Computed properties of AgNi2AlTe4 (I-42m)

This crystal was derived from AgZn2AlTe4 (I-42m; itself a constructed crystal) by replacing Zn by Ni.

Method
Our DFT code relaxed the cell in r2SCAN, with our DFT code's soft PAW datasets, plane waves to 500 eV, Gaussian smearing of 0.1 eV. A copy was also relaxed with PBEsol (our DFT code) and the machine-learned potential MACE-MPA-0.

Computing times, on virtual CPUs of a shared AMD EPYC server
Method | k-points | One run
r2SCAN (our DFT code) | 9×9×9 | 3.5 min on 1 CPU
PBEsol (our DFT code) | 9×9×9 | 2.5 min on 1 CPU
MS-PBEl (VASP) | 9×9×9 | not given
r2SCAN+rVV10 (our DFT code) | 9×9×9 | 2.2 min on 1 CPU
HSE06 (VASP) | 5×5×5 | not given
MACE-MPA-0 | n/a | under 1 s on 1 CPU
PBEsol+DMFT (w2dynamics) | 6×6×6 | not given
One run is the wall time to compute the 8-atom cell from scratch, at fixed geometry with those k-points, plus any analysis of its bands, orbitals and charges, which differs between methods. DMFT's k-points and times are for primitive cells, which can have fewer atoms, and one run covers its bands and all the iterations of its loop.

The properties listed below are for a state with no moment on Ni. The density of states is a broadened average over interpolated bands, and can be 20% or more from the value at the Fermi level itself.

Structure
The crystal is tetragonal (I-42m). Its primitive cell in JSON:
{"lattice_angstrom": [[-3.0011, 3.0011, 5.8749], [3.0011, -3.0011, 5.8749], [3.0011, 3.0011, -5.8749]], "species": ["Al", "Ni", "Ni", "Ag", "Te", "Te", "Te", "Te"], "fractional": [[0.5, 0.5, 0.0], [0.25, 0.75, 0.5], [0.75, 0.25, 0.5], [0.0, 0.0, 0.0], [0.116, 0.6023, 0.0], [0.3977, 0.3977, 0.5138], [0.6023, 0.116, 0.0], [0.884, 0.884, 0.4862]]}

Properties
Formation energy (eV/atom): r2SCAN gives −0.178, PBEsol gives −0.106, MACE-MPA-0 gives −0.181
Volume per atom (Å³): r2SCAN gives 26.46, PBEsol gives 25.75, MACE-MPA-0 gives 27.30
Bulk modulus (GPa): r2SCAN gives 61, PBEsol gives 65, MACE-MPA-0 gives 56
Density of states at E_F (states/eV per atom): r2SCAN gives 0.67, PBEsol gives 0.64

It has no band gap in r2SCAN, and the states at the Fermi level are mainly Ni d and Te p. The hybrid HSE06 in our DFT code has no result, as it relaxes the crystal to another structure. Dynamical mean-field theory (PBEsol+DMFT in w2dynamics; U = 8.5 eV and J = 0.93 eV on Ni d; a static U of 2 eV on Te p) describes the paramagnet at 600 K. Such results depend on U and J, and some true Mott insulators stay metals. The paramagnet is a Fermi liquid. It has a mass enhancement of 1.6 and no large unscreened d moment.

Stability
At 0 K, PBEsol finds no imaginary vibration at the zone centre.